Relaxed surfaces of Y3Zr2N4 (C2/m)

Miller indices refer to the conventional cell with roughly a = 11.2 Å, b = 3.4 Å, c = 8.3 Å, beta = 119.5°. A slab's termination, or an adsorbate's site, needn't be the most stable one. Unless it was free, the lattice is the bulk crystal's, which may come from another functional.

A (203) slab (24 N, 18 Y and 12 Zr atoms), relaxed in r2SCAN:
54
Lattice="3.4145 0 0 1.7073 22.7292 0 0 0 25.5378" pbc="T T F"
N 1.707 1.253 7.658
Zr 1.707 22.686 7.664
Y 3.415 3.223 8.03
N 1.707 4.791 8.208
Y 3.415 6.541 8.4
N 1.707 8.241 8.703
Y 3.415 9.942 8.907
N 1.707 11.783 8.943
Zr 3.415 13.129 9.205
N 1.707 18.319 9.446
Zr 3.415 16.952 9.504
Y 3.415 20.218 9.553
N 1.707 22.041 9.627
Y 1.707 1.094 10.099
N 3.415 2.794 10.325
Y 1.707 4.555 10.633
N 3.415 6.342 10.695
Zr 1.707 7.828 10.871
Zr 1.707 11.582 11.284
N 3.415 13.127 11.338
Y 1.707 14.856 11.517
N 3.415 16.643 11.551
Y 1.707 18.39 11.857
N 3.415 20.081 11.955
Y 1.707 21.785 12.188
N 1.707 0.847 12.411
Zr 3.415 2.306 12.541
Zr 3.415 6.274 12.997
N 1.707 7.733 13.127
Y 3.415 9.524 13.35
N 1.707 11.228 13.583
Y 3.415 12.919 13.681
N 1.707 14.666 13.987
Y 3.415 16.453 14.021
N 1.707 18.182 14.2
Zr 3.415 19.727 14.254
Zr 1.707 0.752 14.667
N 3.415 2.237 14.843
Y 1.707 4.025 14.905
N 3.415 5.785 15.213
Y 1.707 7.486 15.439
N 3.415 9.268 15.91
Y 1.707 11.091 15.984
Zr 1.707 14.357 16.034
N 3.415 12.99 16.091
Zr 1.707 18.18 16.333
N 3.415 19.526 16.595
Y 1.707 21.367 16.63
N 1.707 0.339 16.835
Y 3.415 2.039 17.138
N 1.707 3.789 17.33
Y 3.415 5.357 17.508
N 1.707 7.326 17.88
Zr 3.415 8.623 17.874

A (10-1) slab (24 N, 18 Y and 12 Zr atoms), relaxed in r2SCAN:
54
Lattice="3.4145 0 0 0 19.7834 0 0 0 27.5377" pbc="T T F"
Y 0 19.644 7.813
Y 1.707 2.836 8.485
N 0 7.712 8.712
Y 1.707 12.659 8.652
N 0 17.671 8.889
N 1.707 0.514 9.251
Zr 0 5.771 9.388
Zr 1.707 8.509 9.524
N 1.707 10.604 9.484
Zr 0 15.588 9.518
N 0 3.391 10
N 0 13.279 10.073
Zr 1.707 18.145 10.072
N 1.707 6.215 10.677
Y 0 1.156 10.928
N 1.707 16.068 10.892
Y 0 11.027 10.963
Y 1.707 3.993 11.655
Y 1.707 13.891 11.768
Y 0 6.89 12.448
N 1.707 1.778 12.633
N 1.707 11.68 12.684
Y 0 16.656 12.675
N 0 4.555 13.297
Zr 1.707 9.604 13.55
N 0 14.403 13.48
Zr 1.707 19.475 13.579
Zr 0 2.37 13.958
Zr 0 12.241 13.988
N 1.707 7.442 14.058
N 1.707 17.29 14.241
N 0 0.283 14.905
Y 1.707 5.189 14.863
N 0 10.165 14.853
Y 1.707 14.955 15.09
Y 0 7.954 15.77
Y 0 17.852 15.883
Y 1.707 0.905 16.61
N 0 5.777 16.645
Y 1.707 10.818 16.575
N 0 15.63 16.861
Zr 0 3.7 17.465
N 1.707 8.566 17.465
N 1.707 18.454 17.537
Zr 1.707 6.257 18.02
Zr 0 13.336 18.014
N 0 11.241 18.054
Zr 1.707 16.074 18.15
N 0 1.548 18.287
N 1.707 4.174 18.649
N 1.707 14.134 18.825
Y 0 9.186 18.886
Y 0 19.009 19.053
Y 1.707 2.201 19.725

A (20-5) slab (28 N, 21 Y and 14 Zr atoms), relaxed in r2SCAN with the first 28 atoms held:
63
Lattice="3.4145 0 0 -1.7073 25.0393 0 0 0 28.8686" pbc="T T F"
Y 0 10.94 12.017
N 1.707 3.973 12.264
N 0 15.141 12.435
Zr 1.707 22.208 12.484
Y 1.707 8.069 12.699
Y 0 19.28 12.946
Zr 0 5.141 13.161
N 1.707 12.209 13.211
N 0 23.376 13.382
Y 1.707 16.41 13.629
N 0 9.443 13.876
N 1.707 20.61 14.046
Zr 1.707 2.639 14.096
Y 0 13.539 14.311
Y 1.707 24.75 14.558
Zr 1.707 10.611 14.773
N 0 17.678 14.822
N 0 3.807 14.993
Y 0 21.879 15.24
N 1.707 14.913 15.487
N 1.707 1.041 15.658
Zr 0 8.109 15.707
Y 1.707 19.009 15.922
Y 1.707 5.18 16.169
Zr 0 16.081 16.384
N 1.707 23.148 16.434
N 1.707 9.277 16.605
Y 0 2.31 16.852
Zr 0 5.594 7.755
Y 1.707 2.721 8.338
N 1.707 6.754 8.459
N 0 4.079 9.225
Zr 1.707 11.225 9.331
Y 0 8.245 9.626
N 1.707 1.425 10.09
N 0 12.321 10.097
Y 1.707 5.458 10.467
N 1.707 9.682 10.718
N 1.707 23.568 10.897
Zr 0 16.705 10.982
Y 0 2.55 11.174
Zr 0 24.66 11.207
Y 1.707 13.772 11.304
N 0 6.771 11.557
N 1.707 17.796 11.7
N 0 20.496 17.161
N 0 6.47 17.311
Zr 1.707 13.547 17.251
Y 0 24.499 17.573
Y 0 10.632 17.806
Zr 1.707 21.58 17.895
N 0 14.53 18.036
N 1.707 3.551 18.135
Y 1.707 7.781 18.41
N 0 0.914 18.771
N 1.707 12.032 18.939
Y 0 4.949 19.21
Zr 1.707 2.002 19.536
N 0 9.064 19.691
Y 0 13.27 19.922
N 1.707 6.41 20.39
Y 1.707 10.377 20.803
Zr 0 7.51 21.116

A (51-4) slab (28 N, 21 Y and 14 Zr atoms), relaxed in r2SCAN with the first 24 atoms held:
63
Lattice="8.8187 0 0 -4.1757 9.3781 0 0 0 26.6251" pbc="T T F"
Y 4.317 1.101 11.319
N -2.071 5.847 11.371
N 6.262 2.578 11.66
Zr -0.843 4.005 11.795
Zr -0.254 7.12 11.835
N 1.46 8.547 11.969
Y 7.581 0.647 12.311
N 0.974 5.278 12.259
Y 2.869 6.675 12.648
Y 2.333 3.326 12.985
N 4.764 8.072 13.037
N 4.279 4.803 13.326
Zr 5.993 6.23 13.461
Zr -2.237 9.345 13.501
N 3.652 1.394 13.635
N -1.009 7.503 13.925
Y 5.598 2.872 13.977
Y 0.886 8.9 14.314
N 6.957 0.919 14.703
Y 0.35 5.551 14.65
N 2.296 7.029 14.992
Zr 4.01 8.455 15.127
Zr -0.045 2.192 15.167
N 1.669 3.619 15.301
Y -3.941 9.271 7.686
Y 4.199 5.941 8.078
N 2.019 1.158 8.216
N -2.733 7.494 8.351
Zr 3.644 2.606 8.585
Zr -0.965 8.876 8.587
N 5.428 4.124 8.689
N 4.835 0.878 9.026
Y -1.452 5.554 9.046
Y 6.755 2.269 9.348
Y 2.13 8.29 9.673
N 8.213 0.353 9.802
N -0.126 3.621 9.755
Zr 1.068 1.837 10.091
Zr 1.697 4.877 10.142
N 3.465 6.337 10.237
N 2.957 3.031 10.584
Y -3.411 7.81 10.676
Y 4.836 4.45 11.012
N 1.164 0.371 15.599
Y 3.658 5.11 15.591
Y 3.081 1.744 15.95
Y -1.638 7.718 16.342
N 5 3.158 16.421
Zr 6.205 1.296 16.798
N 0.274 9.208 16.768
N -0.199 5.817 16.92
Zr -1.923 4.462 17.012
N -0.783 2.618 17.142
Y 1.67 7.255 17.251
Y 1.166 3.967 17.588
Y 0.463 0.655 17.935
N 3.096 5.326 17.941
N 2.452 2.061 18.284
Zr 4.227 3.599 18.386
Zr 4.957 6.662 18.471
N -2.433 8.264 18.491
N 5.831 4.868 18.77
Y 3.557 0.2 18.88

A (10-1) slab (12 N, 9 Y and 6 Zr atoms), relaxed in r2SCAN with the first 9 atoms held:
27
Lattice="3.4145 0 0 0 9.8917 0 0 0 26.7302" pbc="T T F"
Y 1.707 3.984 11.729
Y 0 6.822 12.537
N 1.707 1.77 12.619
N 0 4.508 13.391
Zr 1.707 9.603 13.565
Zr 0 2.351 13.973
N 1.707 7.445 14.147
N 0 0.291 14.919
Y 1.707 5.131 15.001
Y 0 9.835 7.775
Y 1.707 2.904 8.497
N 0 7.833 8.818
N 1.707 0.56 9.235
Zr 0 5.753 9.47
N 0 3.431 10.03
Zr 1.707 8.305 9.996
N 1.707 6.192 10.82
Y 0 1.185 10.92
Y 0 7.975 15.814
Y 1.707 0.99 16.575
N 0 5.778 16.798
N 1.707 8.629 17.513
Zr 0 3.537 17.983
N 0 1.437 18.051
Zr 1.707 6.272 18.103
N 1.707 4.341 18.801
Y 0 9.287 18.903

A (20-3) slab (32 N, 24 Y and 16 Zr atoms), relaxed in r2SCAN:
72
Lattice="3.4145 0 0 0 28.9266 0 0 0 26.5106" pbc="T T F"
Y 1.707 22.332 7.59
Y 0 7.895 7.838
Y 0 19.327 7.924
Zr 0 25.22 7.882
Zr 1.707 10.826 8.019
N 1.707 26.126 8.79
N 0 11.728 8.948
N 0 23.401 8.943
N 1.707 8.977 9.047
N 1.707 20.347 9.114
N 0 6.2 9.199
N 1.707 3.202 9.265
N 0 17.765 9.553
Zr 0 4.191 9.822
Y 0 27.371 10.293
Zr 1.707 1.534 10.495
Y 1.707 7.016 10.543
Y 1.707 12.936 10.534
Zr 1.707 18.58 10.534
Y 0 21.503 10.474
Y 1.707 24.372 10.472
Y 0 9.982 10.605
Zr 0 15.957 10.763
N 0 2.341 11.578
N 1.707 28.401 11.632
N 0 25.445 11.775
N 0 13.903 11.914
N 1.707 16.768 11.909
N 0 8.093 11.979
N 1.707 10.995 11.99
N 1.707 22.539 11.951
Y 0 0.479 13.129
Y 1.707 3.443 13.139
Zr 1.707 9.002 13.129
Zr 0 23.475 13.085
Y 1.707 26.471 13.067
Zr 0 6.374 13.382
Y 0 11.933 13.372
Y 1.707 14.897 13.381
Y 0 17.832 13.444
Zr 1.707 20.828 13.425
N 0 4.381 14.52
N 1.707 7.283 14.532
N 1.707 1.473 14.597
N 0 21.764 14.56
N 0 27.535 14.601
N 1.707 18.858 14.735
N 1.707 13.034 14.933
N 0 15.901 14.879
Zr 1.707 28.345 15.748
Y 1.707 5.394 15.906
Y 0 2.44 15.977
Y 0 8.36 15.967
Zr 0 13.842 16.016
Y 0 19.93 16.039
Y 1.707 22.8 16.037
Zr 0 25.722 15.977
Y 1.707 16.931 16.218
Zr 1.707 11.185 16.688
N 1.707 26.538 16.957
N 0 12.174 17.245
N 1.707 9.175 17.312
N 0 23.955 17.397
N 0 6.398 17.463
N 1.707 3.648 17.563
N 1.707 20.902 17.567
N 0 18.176 17.72
Zr 0 4.549 18.492
Zr 1.707 19.083 18.629
Y 1.707 24.976 18.586
Y 1.707 7.481 18.673
Y 0 21.971 18.92

A (40-5) slab (28 N, 21 Y and 14 Zr atoms), relaxed in r2SCAN with the first 27 atoms held:
63
Lattice="3.4145 0 0 -1.7073 24.1154 0 0 0 28.37" pbc="T T F"
N 0 7.202 11.932
Y 0 20.667 12.038
N 1.707 10.031 12.23
Y 1.707 23.6 12.354
N 0 13.054 12.478
Y 1.707 2.418 12.67
N 1.707 15.883 12.776
Zr 0 5.333 13.213
Zr 1.707 8.003 13.168
N 1.707 21.569 13.605
Y 0 10.918 13.711
N 1.707 0.282 13.903
Y 1.707 13.851 14.027
N 0 3.305 14.151
Y 0 16.785 14.343
N 1.707 6.134 14.449
Zr 0 22.37 14.841
Zr 1.707 19.699 14.886
N 1.707 11.819 15.279
Y 0 1.168 15.384
N 0 14.648 15.576
Y 1.707 4.102 15.7
N 1.707 17.671 15.824
Y 0 7.036 16.016
N 0 20.5 16.122
Zr 0 12.62 16.514
Zr 1.707 9.95 16.559
Y 0 7.395 7.813
Zr 1.707 10.315 8.275
N 1.707 2.582 8.791
N 0 5.57 9.013
N 1.707 8.36 9.104
N 0 11.13 9.297
Zr 0 3.512 9.458
Y 1.707 21.829 9.483
Zr 1.707 0.795 9.806
Y 1.707 6.254 10.421
N 0 16.979 10.509
Y 0 9.212 10.749
N 1.707 19.963 10.675
N 0 22.699 10.766
N 0 1.494 11.012
Y 1.707 12.162 10.996
Zr 1.707 17.915 11.146
Zr 0 15.192 11.558
N 1.707 2.079 16.975
Y 1.707 15.536 17.068
N 0 4.95 17.275
Y 0 18.483 17.318
N 1.707 7.927 17.602
N 0 10.606 17.6
Y 1.707 21.342 17.711
Zr 1.707 0.114 18.136
Zr 0 2.729 18.23
Y 1.707 5.72 18.687
N 0 16.512 18.709
Y 0 8.767 18.953
N 1.707 19.24 18.962
N 0 0.797 19.212
N 0 22.269 19.246
Zr 1.707 17.281 19.756
Y 0 20.087 20.45
Y 1.707 23.104 20.583

A (401) slab (24 N, 18 Y and 12 Zr atoms), relaxed in r2SCAN with the first 22 atoms held:
54
Lattice="3.4145 0 0 1.7073 20.3967 0 0 0 28.0113" pbc="T T F"
Zr 3.415 6.271 11.789
N 1.707 19.455 11.877
Y 1.707 12.184 12.119
N 1.707 4.914 12.361
Zr 3.415 18.097 12.448
N 3.415 10.519 12.631
Y 3.415 3.212 12.973
Y 1.707 8.905 13.243
N 1.707 1.598 13.585
Zr 3.415 14.416 13.768
N 3.415 7.203 13.855
Y 1.707 20.329 14.097
N 1.707 13.059 14.339
Zr 1.707 5.846 14.426
N 3.415 18.664 14.609
Y 3.415 11.357 14.951
Y 1.707 17.05 15.221
N 1.707 9.743 15.563
Zr 1.707 2.165 15.746
N 3.415 15.348 15.833
Y 3.415 8.078 16.075
N 3.415 0.807 16.317
N 1.707 17.604 7.93
Zr 1.707 10.188 8
Y 3.415 16.24 8.05
N 3.415 8.943 8.338
N 1.707 14.57 8.86
Y 1.707 7.3 9.177
Y 3.415 13.077 9.205
N 3.415 5.688 9.705
Zr 1.707 18.448 9.698
N 1.707 11.245 9.854
Y 1.707 4.015 10.136
N 3.415 17.149 10.392
Zr 3.415 9.912 10.517
N 3.415 2.464 10.779
Y 1.707 15.42 10.979
Y 1.707 0.859 11.222
N 3.415 13.839 11.602
Zr 1.707 13.967 16.374
N 1.707 6.431 16.615
Y 3.415 19.378 16.989
Y 3.415 4.745 17.129
N 1.707 17.786 17.42
Zr 1.707 10.357 17.669
N 1.707 3.027 17.855
Y 3.415 16.213 18.044
Zr 3.415 1.793 18.243
N 3.415 8.93 18.315
N 1.707 14.545 18.493
Y 1.707 7.358 18.902
Y 3.415 12.949 19.019
N 1.707 11.294 19.849
Zr 3.415 10.024 20.192
